Relaxed structures: amorphous SiO2/HfO2 with an oxide layer of 75% Th and 25% Zr

Each slab has the added oxide between SiO2 below and HfO2 above. Learned potentials melted, quenched and relaxed it. DFT then relaxed only its middle, for up to 12 steps.

A slab (Hf24O112Si24Th6Zr2), relaxed in r2SCAN:
168
Lattice="10.5 0 0 0 10.5 0 0 0 30" pbc="T T F"
O 1.498 8.148 5.366
O 4.139 8.991 5.496
O 9.318 9.075 5.468
O 6.758 9.815 5.736
O 3.448 6.298 5.786
Si 2.994 7.885 5.969
Si 0.307 8.926 6.157
O 0.81 10.486 6.261
Si 5.265 9.789 6.422
Si 8.231 9.89 6.394
O 5.073 0.924 6.596
O 8.931 0.849 6.786
O 4.364 3.748 6.827
O 0.397 2.699 7.038
Si 3.603 5.219 7.047
Si 0.012 1.104 7.149
Si 4.455 2.186 7.433
O 2.082 4.79 7.477
O 2.952 1.601 7.632
O 2.825 8.132 7.577
O 10.45 8.149 7.576
O 5.263 8.869 7.799
O 8.076 9.159 7.827
Si 1.056 3.74 8.147
O 4.382 6.175 8.155
O 8.307 6.559 8.247
Si 4.171 7.804 8.435
Si 9.045 8.014 8.405
O 0.596 0.721 8.647
O 5.297 2.321 8.832
O 6.665 4.502 8.948
Si 2.056 1.378 8.965
O 10.365 4.466 8.954
O 1.823 2.929 9.337
Si 7.52 5.758 9.482
O 7.795 1.923 9.649
Si 6.565 2.976 9.595
O 3.97 8.273 9.961
O 9.35 8.53 9.956
O 2.711 0.574 10.184
O 6.422 6.672 10.271
Si 10.198 4.972 10.501
O 8.587 5.224 10.57
O 6.225 9.685 10.566
O 0.29 6.496 10.813
Th 8.067 0.231 11.092
Si 4.903 8.961 11.09
O 6.125 3.004 11.162
Si 10.1 7.874 11.323
O 0.313 3.864 11.439
O 4.585 5.091 11.543
Si 3.12 0.88 11.718
Si 5.736 6.272 11.739
O 3.681 2.384 11.82
O 0.69 8.975 11.891
Si 4.861 3.541 12.037
O 4.165 10.132 12.041
O 5.118 7.77 12.193
O 8.935 7.897 12.406
O 9.329 1.308 12.546
O 1.899 0.583 12.774
O 6.829 5.802 12.757
Si 1.109 9.703 13.301
O 7.136 10.373 13.359
Th 0.411 3.193 13.558
O 5.282 3.536 13.553
O 10.01 5.107 13.712
O 2.146 8.725 14.122
Th 8.447 6.466 14.192
O 2.431 3.125 14.339
Zr 8.686 0.764 14.407
O 10.46 10.067 14.364
Th 5.133 9.631 14.474
O 7.844 2.491 14.821
O 6.306 7.594 14.922
O 4.81 1.376 15.091
O 4.231 5.797 15.136
Hf 6.05 3.1 15.25
O 10.232 1.95 15.472
O 6.826 5.073 15.479
Si 5.697 6.259 15.631
Si 2.254 8.2 15.69
O 9.677 7.55 15.788
Zr 3.102 2.35 15.976
O 1.69 6.619 15.979
O 3.821 8.441 15.996
O 2.172 0.678 16.081
O 6.133 9.906 16.39
O 8.645 0.192 16.517
O 9.805 5.099 16.523
Hf 0.369 0.293 16.724
O 4.727 3.66 16.749
Si 0.037 6.542 16.688
O 1.343 8.926 16.785
Hf 3.355 5.502 16.931
O 2.077 3.92 16.977
Si 7.181 0.315 17.215
O 5.433 6.461 17.233
O 6.767 1.894 17.331
Th 9.03 3.273 17.653
O 0.379 1.855 18.119
O 0.329 6.89 18.253
O 3.154 7.083 18.396
Th 5.173 8.451 18.414
O 3.496 2.023 18.558
O 7.066 4.292 18.645
O 0.112 9.887 18.632
O 7.075 9.996 18.608
O 3.339 9.707 18.722
O 3.611 4.611 18.826
Hf 5.266 3.297 18.858
Hf 1.822 3.266 19.036
O 0.019 4.288 18.959
Hf 1.611 8.505 18.987
O 8.667 1.734 19.617
O 8.588 6.862 19.83
O 5.338 6.924 20.04
O 5.479 1.749 20.091
Hf 3.518 0.613 20.175
Hf 10.413 0.653 20.167
Hf 7.108 5.625 20.245
Hf 10.303 5.888 20.186
Hf 7.149 0.551 20.336
Hf 3.437 5.985 20.305
O 1.707 1.761 20.395
O 1.629 7.062 20.453
O 5.262 9.79 20.626
O 5.27 4.423 20.67
O 1.911 4.513 20.692
O 1.737 9.758 20.677
O 8.756 4.547 20.813
O 8.823 9.943 20.801
O 3.511 0.446 22.352
O 7.031 0.448 22.357
O 0.026 0.453 22.358
O 0.028 5.702 22.352
O 3.528 5.698 22.355
O 7.01 5.701 22.357
O 3.521 3.169 22.539
O 7.016 3.175 22.545
O 0.026 8.425 22.544
O 3.525 8.421 22.547
O 0.022 3.179 22.555
O 7.028 8.425 22.554
Hf 1.774 4.292 22.836
Hf 5.266 4.295 22.84
Hf 8.769 4.29 22.837
Hf 1.775 9.543 22.838
Hf 5.274 9.536 22.836
Hf 8.778 9.544 22.844
Hf 0.023 1.706 23.941
Hf 3.518 1.706 23.933
Hf 7.019 1.708 23.935
Hf 0.026 6.959 23.935
Hf 3.524 6.955 23.939
Hf 7.023 6.954 23.941
O 1.77 0.414 24.313
O 5.269 0.414 24.3
O 8.776 0.416 24.315
O 1.776 5.665 24.307
O 5.269 5.663 24.318
O 8.771 5.665 24.304
O 1.776 2.857 24.364
O 5.266 2.855 24.364
O 8.765 2.856 24.363
O 1.774 8.107 24.365
O 5.273 8.105 24.366
O 8.779 8.105 24.367

A slab (Hf24O112Si24Th6Zr2), relaxed in r2SCAN:
168
Lattice="10.5 0 0 0 10.5 0 0 0 30" pbc="T T F"
O 9.98 6.447 5.442
O 8.835 9.25 5.463
O 1.002 4.284 5.788
O 8.344 1.584 5.869
Si 9.176 7.733 6.08
O 4.013 0.08 6.243
O 3.7 4.014 6.205
O 8.813 4.104 6.183
O 5.351 8.254 6.236
O 2.123 1.965 6.309
Si 10.143 5.045 6.282
O 7.734 7.048 6.272
Si 8.335 0.041 6.391
O 6.27 3.27 6.454
Si 2.203 3.553 6.614
Si 7.845 2.907 6.705
O 1.362 9.98 6.667
O 6.756 10.362 6.731
O 5.545 5.747 6.824
Si 2.582 0.539 6.896
Si 5.262 9.753 6.86
Si 5.084 4.227 7.022
Si 6.294 7.138 6.953
O 10.095 8.07 7.377
O 9.394 0.018 7.646
Si 0.196 9.522 7.732
O 10.331 5.324 7.884
O 1.98 3.914 8.202
O 7.871 2.614 8.319
O 4.989 9.603 8.447
O 2.798 0.661 8.495
O 6.611 7.559 8.501
O 4.756 4.007 8.591
Si 0.583 4.335 8.931
O 10.26 2.956 9.104
O 0.914 9.46 9.181
Si 5.983 8.709 9.447
Si 8.786 2.568 9.696
Si 2.078 10.412 9.721
Si 4.409 4.034 10.126
O 7.184 9.526 10.198
O 0.746 5.201 10.298
O 3.29 5.158 10.412
O 8.69 1.122 10.45
O 3.837 2.566 10.544
O 2.961 9.363 10.482
O 5.093 7.965 10.575
O 1.584 1.088 10.706
O 8.48 3.681 10.875
O 5.681 4.455 11.024
Si 1.981 5.049 11.34
Si 8.057 10.37 11.283
Si 2.583 2.103 11.449
Si 4.054 8.814 11.484
O 1.766 3.465 11.862
O 4.872 10.106 12.008
O 9.171 9.442 12.078
Si 8.571 3.909 12.493
O 7.162 0.377 12.556
Si 5.647 4.673 12.631
O 2.21 5.679 12.768
O 3.386 8.162 12.751
O 2.969 1.567 12.883
O 9.226 5.334 12.969
O 7.052 3.929 13.148
O 9.305 2.66 13.178
O 5.581 6.147 13.211
O 4.534 3.73 13.341
Si 5.838 10.25 13.28
O 10.472 7.588 13.614
Si 9.781 9.104 13.555
Zr 2.422 3.847 14.037
O 0.369 10.226 14.055
Si 10.072 6.066 14.168
O 5.106 0.755 14.326
O 6.002 8.957 14.273
Th 4.161 7.231 14.574
O 1.182 2.312 14.672
O 0.701 4.995 14.686
Th 2.665 0.533 14.793
Zr 9.718 1.83 14.906
O 8.853 9.075 14.919
O 7.716 1.194 15.188
Th 5.934 2.675 15.179
O 3.305 5.251 15.185
O 2.604 8.816 15.403
O 3.604 2.66 15.632
O 9.488 6.368 15.679
O 9.423 3.313 16.112
Th 0.536 8.613 16.336
Th 7.151 9.837 16.335
O 1.256 0.335 16.676
Hf 0.06 4.878 16.799
O 4.868 6.541 16.811
O 5.655 3.938 16.855
Hf 3.773 4.548 16.988
O 1.476 6.724 16.987
O 1.759 3.897 17.115
O 5.642 0.849 17.185
O 8.77 0.277 17.498
Th 1.671 1.866 18.335
O 6.62 8.357 18.443
O 3.744 3.054 18.64
O 0.271 8.454 18.616
O 10.185 3.091 18.673
O 0.002 5.648 18.699
Hf 5.097 6.962 18.704
O 3.335 5.606 18.773
O 3.448 8.165 18.811
Hf 5.177 1.583 19
O 7.04 2.515 18.983
Hf 8.863 1.546 19.077
Hf 1.634 6.864 19.064
O 3.282 0.528 19.26
O 0.247 0.648 19.636
O 5.586 5.351 19.855
O 5.527 10.491 20.196
O 8.408 10.472 20.24
Hf 10.321 4.371 20.317
Hf 7.017 9.049 20.328
Hf 10.28 9.348 20.339
Hf 3.643 9.408 20.342
Hf 7.02 4.053 20.383
Hf 3.386 4.217 20.357
O 8.546 5.244 20.374
O 1.817 2.931 20.625
O 1.658 5.496 20.628
O 5.123 2.876 20.824
O 5.199 8.004 20.786
O 8.741 8.056 20.837
O 1.713 8.391 20.763
O 8.808 2.752 20.862
O 3.463 4.007 22.457
O 6.967 4.011 22.459
O 10.464 4.008 22.453
O 3.478 9.261 22.464
O 6.973 9.262 22.469
O 10.469 9.257 22.466
O 10.469 1.483 22.648
O 3.469 1.484 22.654
O 6.969 1.488 22.66
O 3.469 6.737 22.651
O 6.969 6.738 22.659
O 10.469 6.737 22.652
Hf 1.718 2.602 22.938
Hf 5.218 2.603 22.945
Hf 8.72 2.603 22.941
Hf 1.72 7.853 22.946
Hf 5.22 7.854 22.951
Hf 8.72 7.856 22.951
Hf 3.47 0.019 24.046
Hf 6.97 0.02 24.05
Hf 10.471 0.021 24.044
Hf 3.465 5.267 24.038
Hf 6.967 5.268 24.043
Hf 10.467 5.266 24.036
O 1.716 3.977 24.407
O 5.216 3.977 24.412
O 8.718 3.979 24.41
O 1.722 9.228 24.415
O 5.221 9.23 24.42
O 8.721 9.229 24.423
O 1.717 1.17 24.469
O 5.217 1.17 24.474
O 8.724 1.171 24.471
O 1.718 6.417 24.467
O 5.215 6.416 24.474
O 8.72 6.418 24.471

A slab (Hf24O112Si24Th6Zr2), relaxed in r2SCAN:
168
Lattice="10.5 0 0 0 10.5 0 0 0 30" pbc="T T F"
O 6.786 10.088 5.44
O 9.535 0.22 5.646
O 4.285 0.281 5.634
O 1.712 0.873 5.569
O 4.627 8.132 5.7
O 4.343 5.45 5.947
O 7.779 2.079 6
O 3.583 2.873 5.992
O 2.183 6.984 6.015
Si 5.308 9.598 6.051
Si 8.001 0.454 6.178
Si 3.167 1.306 6.201
O 9.868 6.897 6.325
Si 0.483 0.132 6.38
Si 3.774 6.914 6.411
O 8.024 4.979 6.591
O 0.832 9.074 6.654
Si 4.42 4.039 6.775
Si 0.841 7.464 6.803
Si 7.532 3.424 6.923
O 5.934 3.531 6.982
Si 8.569 6.41 7.214
O 7.524 7.674 7.456
O 5.565 9.463 7.648
O 7.997 10.326 7.707
O 0.487 0.898 7.827
O 3.092 1.121 7.806
O 3.866 6.94 8.056
Si 7.041 9.083 8.21
O 8.294 2.97 8.275
O 3.903 4.361 8.289
O 1.005 6.893 8.327
O 9.058 6.115 8.724
Si 1.804 0.98 8.772
Si 3.947 5.738 9.162
Si 10.327 6.88 9.44
O 6.303 1.477 9.565
O 1.955 10.083 9.575
Si 7.49 2.616 9.689
O 6.889 8.713 9.729
O 1.702 2.146 9.89
O 9.912 8.395 9.932
O 5.359 5.975 9.966
O 6.717 3.893 10.294
O 2.86 5.49 10.327
O 4.385 10.274 10.556
O 8.559 2.102 10.773
O 0.524 6.347 10.804
Si 5.598 0.82 10.895
Si 2.841 9.92 10.915
Si 5.982 5.044 11.165
Si 6.755 8.813 11.32
O 2.514 8.385 11.371
Si 1.708 2.083 11.521
Si 9.602 8.813 11.474
O 6.757 10.41 11.605
O 9.675 10.386 11.652
Si 3.052 4.884 11.836
Si 1.464 7.227 11.844
O 8.175 8.171 11.847
O 2.37 0.625 11.952
Si 9.314 1.433 12.029
O 5.211 1.919 11.983
O 2.44 3.414 12.07
O 4.638 4.707 12.097
O 0.245 2.167 12.157
O 5.672 8.045 12.163
O 7.005 5.46 12.332
O 0.212 8.126 12.533
O 2.252 6.071 12.708
O 8.525 1.63 13.425
Th 6.687 7.045 13.949
Th 6.211 2.28 13.953
O 8.54 8.983 14.241
O 2.083 8.638 14.386
O 6.349 0.185 14.573
O 4.743 7.116 14.615
O 0.498 0.337 14.77
O 10.005 3.634 14.821
Zr 0.08 8.758 14.804
O 3.629 4.836 15.183
Si 7.568 9.84 15.222
O 4.196 1.958 15.28
O 10.344 6.851 15.341
Zr 9.733 1.793 15.454
Th 2.751 0.053 15.656
O 7.441 2.643 15.735
Th 2.897 6.897 15.696
O 7.144 5.622 15.87
O 6.817 8.625 16.003
O 8.501 0.27 16.139
Th 9.42 5.031 16.273
Hf 3.268 3.411 16.364
O 1.685 2.029 16.478
O 3.899 8.896 16.519
O 0.987 9.014 16.689
O 1.411 4.968 16.78
O 9.777 2.54 17.476
O 5.024 3.615 17.5
Hf 6.139 5.396 17.643
Hf 5.67 8.787 17.649
O 4.637 6.818 17.684
O 5.009 0.26 17.843
Th 6.715 1.784 17.755
O 2.472 0.196 18.223
O 7.594 4.016 18.184
O 7.151 7.077 18.324
O 2.668 3.531 18.413
O 7.411 10.181 18.369
Hf 1.157 1.933 18.482
O 2.122 7.089 18.485
Hf 1.306 5.188 18.729
O 9.827 5.662 18.663
Hf 1.211 9.047 18.657
O 0.095 0.346 19.112
O 9.924 8.459 19.315
O 0.402 3.497 19.623
O 4.896 8.77 19.583
Hf 3.948 0.202 19.692
Hf 8.926 3.658 19.698
O 5.082 5.299 19.676
Hf 3.831 7.024 19.724
Hf 8.532 7.045 19.733
O 5.177 1.896 19.799
Hf 8.771 10.287 19.768
Hf 4.08 3.565 19.881
O 8.1 1.811 20.014
O 2.575 1.766 20.272
O 2.599 5.302 20.329
O 2.496 8.891 20.28
O 7.907 5.241 20.408
O 7.672 8.727 20.432
O 3.764 0.036 21.945
O 9.013 0.033 21.943
O 3.764 3.538 21.946
O 9.014 3.534 21.942
O 3.764 7.037 21.944
O 9.013 7.033 21.943
O 1.236 0.036 22.14
O 6.484 0.034 22.138
O 1.235 3.534 22.141
O 6.486 3.534 22.14
O 1.236 7.036 22.14
O 6.484 7.034 22.138
Hf 2.348 1.786 22.429
Hf 7.598 1.784 22.425
Hf 2.348 5.287 22.429
Hf 7.599 5.284 22.425
Hf 2.349 8.786 22.428
Hf 7.598 8.785 22.425
Hf 5.012 0.033 23.529
Hf 10.262 0.033 23.529
Hf 5.013 3.534 23.53
Hf 10.261 3.534 23.529
Hf 5.012 7.033 23.529
Hf 10.261 7.033 23.528
O 3.714 1.787 23.903
O 8.964 1.787 23.9
O 3.714 5.291 23.904
O 8.964 5.286 23.901
O 3.715 8.787 23.904
O 6.157 8.783 23.948
O 8.964 8.785 23.9
O 0.906 1.784 23.953
O 6.157 1.784 23.951
O 0.905 5.284 23.951
O 6.157 5.283 23.951
O 0.906 8.785 23.952

A slab (Hf24O112Si24Th6Zr2), relaxed in r2SCAN:
168
Lattice="10.5 0 0 0 10.5 0 0 0 30" pbc="T T F"
O 10.209 9.089 5.505
O 7.659 10.104 5.495
O 9.969 1.146 5.593
O 5.818 1.536 5.61
O 5.078 9.391 5.57
O 4.571 6.675 5.686
O 2.568 8.235 5.705
O 1.618 2.688 5.856
Si 9.177 10.267 6.026
Si 6.171 0 6.071
O 4.926 4.071 6.057
O 2.42 5.132 6.097
O 7.561 3.459 6.245
Si 4.148 8.184 6.16
Si 1.2 8.951 6.219
O 1.77 10.483 6.231
Si 0.911 1.338 6.362
Si 6.017 2.934 6.449
Si 4.015 5.354 6.474
Si 1.333 4.062 6.69
O 10.188 4.301 6.697
Si 8.727 3.839 7.334
O 0.701 8.116 7.523
O 6.209 0.022 7.701
O 9.097 10.41 7.665
O 4.386 8.223 7.782
O 0.667 1.459 7.961
O 5.759 2.565 8.02
O 4.184 5.686 8.083
O 1.819 3.884 8.212
O 8.077 5.046 8.195
O 8.884 2.545 8.307
Si 9.695 1.157 8.551
Si 5.887 1.155 8.811
Si 4.749 7.035 8.842
O 6.361 6.863 9.053
Si 0.97 7.788 9.058
O 0.886 6.177 9.235
Si 7.379 5.687 9.505
O 4.495 0.781 9.593
Si 1.604 4.758 9.591
O 2.287 8.421 9.809
O 7.013 1.263 9.919
O 10.496 8.799 9.959
O 9.544 0.826 10.135
O 4.375 7.339 10.326
O 1.96 0.434 10.396
O 6.569 4.548 10.377
O 8.559 6.287 10.485
O 2.881 5.068 10.619
O 0.947 3.761 10.749
Si 1.319 9.479 10.684
Si 3.445 1.004 10.8
Si 8.116 0.723 10.942
O 3.321 2.554 11.143
O 7.767 9.669 11.296
Si 2.395 3.797 11.606
Si 6.386 4.572 12.001
Si 8.726 6.195 12.102
O 3.902 0.207 12.166
Th 3.737 7.788 12.234
O 1.44 9.138 12.243
O 8.043 1.525 12.311
O 5.271 5.679 12.429
O 7.886 4.896 12.574
Si 7.294 8.964 12.661
O 10.197 6.141 12.761
O 7.99 7.492 12.778
O 5.723 8.679 12.867
O 5.963 3.325 12.971
O 2.508 3.963 13.187
Si 3.807 0.43 13.84
O 7.943 9.639 14.027
O 3.48 6.686 14.123
O 2.402 1.2 14.202
O 10.024 1.655 14.221
Th 0.526 10.035 14.29
O 5.223 0.978 14.406
Th 7.43 1.815 14.379
Th 4.547 4.631 14.412
Si 10.284 6.314 14.437
O 3.416 9.398 14.351
O 0.236 7.86 14.7
O 0.647 5.091 15.02
O 8.772 6.148 15.021
Th 1.014 2.976 15.342
O 5.889 6.576 15.295
Zr 7.585 7.728 15.275
Hf 4.367 7.932 15.488
O 5.999 3.453 15.985
O 5.91 9.125 15.992
O 3.175 3.754 16.076
O 0.453 0.269 16.319
O 7.749 0.783 16.545
O 9.467 2.899 16.729
O 3.418 7.348 16.983
O 8.4 8.072 16.973
O 4.045 1.21 17.189
Zr 5.846 0.146 17.26
Hf 4.533 3.279 17.497
Hf 9.565 0.922 17.584
Th 7.993 3.847 18.237
O 1.087 1.857 18.399
O 6.22 2.192 18.441
O 5.127 4.899 18.544
O 4.274 9.596 18.504
O 1.684 6.144 18.665
O 6.756 9.538 18.711
O 7.499 6.098 18.817
Hf 2.886 7.699 18.817
O 1.755 9.407 18.768
Hf 2.893 0.72 18.893
Hf 8.188 8.084 18.927
O 9.479 9.844 18.955
O 9.037 2.034 19.278
O 3.716 2.644 19.315
O 9.782 4.435 19.501
O 4.475 7.425 20.021
O 9.762 7.521 20.046
Hf 0.317 2.578 20.124
Hf 5.901 5.914 20.075
Hf 0.539 5.857 20.181
Hf 0.418 9.292 20.252
Hf 5.441 9.394 20.263
Hf 5.437 2.173 20.354
O 4.124 0.507 20.529
O 6.614 4.024 20.645
O 1.293 0.696 20.682
O 6.899 7.784 20.686
O 6.646 0.608 20.788
O 1.502 4.115 20.77
O 1.693 7.697 20.754
O 0.329 2.387 22.372
O 5.58 2.39 22.376
O 0.334 5.89 22.375
O 5.583 5.888 22.375
O 0.332 9.392 22.375
O 5.583 9.391 22.377
O 2.858 2.389 22.574
O 8.108 2.388 22.572
O 2.861 5.888 22.573
O 8.111 5.889 22.57
O 2.861 9.389 22.573
O 8.109 9.389 22.579
Hf 1.747 0.638 22.858
Hf 6.997 0.639 22.861
Hf 1.747 4.139 22.859
Hf 6.997 4.139 22.859
Hf 1.749 7.639 22.859
Hf 6.998 7.638 22.86
Hf 4.332 2.388 23.963
Hf 9.584 2.387 23.959
Hf 4.335 5.887 23.962
Hf 9.583 5.887 23.96
Hf 4.335 9.389 23.962
Hf 9.587 9.388 23.963
O 0.382 0.64 24.332
O 5.631 0.64 24.334
O 0.38 4.138 24.33
O 5.63 4.138 24.332
O 0.381 7.64 24.331
O 5.631 7.637 24.333
O 3.189 0.639 24.385
O 8.441 0.64 24.387
O 3.188 4.139 24.388
O 8.439 4.139 24.383
O 3.191 7.639 24.384
O 8.44 7.636 24.387

A slab (Hf24O112Si24Th6Zr2), relaxed in r2SCAN:
168
Lattice="10.5 0 0 0 10.5 0 0 0 30" pbc="T T F"
O 7.376 3.233 5.217
O 6.539 0.26 5.625
Si 7.037 1.801 6.002
O 9.09 5.178 6.117
O 6.461 5.6 6.171
Si 7.638 4.477 6.258
O 8.537 1.467 6.53
O 4.227 7.091 6.631
O 10.352 9.984 6.587
O 5.668 2.308 6.742
O 6.605 8.215 6.69
O 0.634 2.072 6.81
O 10.481 7.232 6.845
Si 6.073 9.755 6.842
Si 5.798 6.813 7
O 4.453 9.65 6.979
Si 9.944 0.983 7.116
O 2.06 8.692 7.112
O 3.15 3.108 7.207
O 0.946 4.693 7.219
Si 10.15 5.696 7.242
Si 3.575 8.362 7.448
Si 0.469 8.68 7.362
Si 1.544 3.213 7.548
O 7.687 3.846 7.756
Si 4.573 2.698 7.868
O 6.627 10.364 8.257
O 5.784 6.479 8.607
O 9.738 0.863 8.717
O 9.519 5.755 8.736
O 4.537 1.378 8.824
O 5.279 3.87 8.782
O 0.088 8.867 8.944
O 3.736 7.984 9.038
O 1.504 2.949 9.136
Si 6.876 3.673 9.14
Si 5.978 0.838 9.389
O 6.959 2.122 9.63
Si 9.742 10.041 9.723
Si 4.918 7.161 9.796
O 8.273 9.405 10.038
O 7.565 4.641 10.235
Si 9.158 5.235 10.224
Si 1.119 3.397 10.628
O 10.116 3.98 10.565
O 6.062 7.919 10.675
O 4.192 6.13 10.78
O 5.935 10.487 10.755
Si 6.981 9.234 10.99
O 10.345 10.465 11.138
O 2.103 4.556 11.218
O 9.111 6.229 11.448
O 1.17 2.18 11.635
Si 3.205 5.526 11.923
Si 0.859 0.671 12.193
O 2.269 10.37 12.157
O 7.451 9.165 12.516
Th 7.223 5.552 12.824
O 4.282 4.728 12.857
O 2.474 6.519 12.933
O 4.145 2.223 13.281
Zr 3.679 0.338 13.457
O 8.867 4.152 13.554
O 0.319 0.839 13.687
O 6.381 3.538 13.679
O 5.157 9.544 13.678
Si 4.785 3.542 13.891
Si 6.743 9.813 13.854
Th 0.214 5.336 13.963
O 8.736 6.827 13.977
O 7.174 0.834 14.056
O 5.873 6.623 14.089
O 0.633 3.296 15.029
O 2.8 0.552 15.105
Th 8.13 2.542 15.125
Th 3.953 6.573 15.085
O 7.229 8.913 15.114
Si 8.423 7.797 15.221
O 4.387 4.051 15.396
O 1.938 5.738 15.402
O 9.792 8.627 15.428
Hf 1.076 1.389 15.559
O 9.932 5.474 16.033
O 7.12 4.404 16.131
O 9.634 0.777 16.16
O 7.864 7.019 16.509
O 3.87 8.327 16.477
Si 9.958 9.731 16.629
O 6.437 2.075 16.683
O 1.086 9.809 16.759
O 1.946 2.372 17.18
Th 1.244 4.655 17.258
Zr 5.362 3.928 17.404
Hf 8.404 5.198 17.395
O 9.368 3.341 17.518
O 5.042 5.976 17.461
Th 6.08 8.093 17.765
O 8.979 9.229 17.805
O 5.76 10.235 17.794
Hf 2.439 8.692 17.91
Si 6.125 1.251 18.049
O 2.386 6.616 18.082
O 4.805 2.112 18.546
O 3.454 4.189 18.73
O 10.245 5.894 18.715
O 6.842 4.154 18.8
O 3.006 10.486 18.795
O 7.723 6.475 18.883
O 7.522 1.306 18.977
Hf 2.572 2.056 19.044
O 0.511 1.038 19.089
O 0.695 8.564 19.121
Hf 9.478 2.321 19.282
Hf 9.267 7.876 19.349
O 4.137 8.164 19.338
O 0.956 3.5 19.523
Hf 3.675 6.054 19.608
O 7.155 8.717 19.675
O 9.022 3.897 20.469
Hf 7.355 5.239 20.455
Hf 0.261 5.102 20.553
Hf 3.84 9.917 20.594
Hf 0.662 10.101 20.564
Hf 7.542 10.407 20.582
O 5.528 6.034 20.748
O 2.102 6.016 20.842
O 9.342 9.191 20.815
O 5.635 0.504 20.949
O 2.395 1.156 20.953
O 9.176 1.17 21.008
O 9.14 6.417 21.019
O 2.226 9.028 21.162
O 0.426 5.106 22.66
O 3.92 5.107 22.659
O 7.423 5.111 22.654
O 0.42 10.357 22.657
O 3.929 10.358 22.655
O 7.419 10.359 22.658
O 7.423 2.387 22.842
O 3.923 7.634 22.849
O 0.422 2.382 22.857
O 3.925 2.382 22.851
O 0.425 7.632 22.853
O 7.422 7.635 22.85
Hf 2.172 1.27 23.14
Hf 5.675 1.267 23.14
Hf 9.17 1.27 23.141
Hf 2.174 6.517 23.145
Hf 5.672 6.519 23.14
Hf 9.172 6.521 23.14
Hf 0.423 3.855 24.245
Hf 3.925 3.852 24.242
Hf 7.423 3.853 24.236
Hf 0.423 9.104 24.241
Hf 3.924 9.103 24.24
Hf 7.422 9.104 24.241
O 2.172 5.145 24.619
O 5.671 5.144 24.61
O 9.171 5.147 24.612
O 2.173 10.396 24.609
O 5.672 10.396 24.616
O 9.168 10.397 24.613
O 2.174 2.704 24.668
O 5.677 2.703 24.665
O 9.168 2.706 24.668
O 2.174 7.956 24.668
O 5.671 7.953 24.667
O 9.172 7.955 24.666
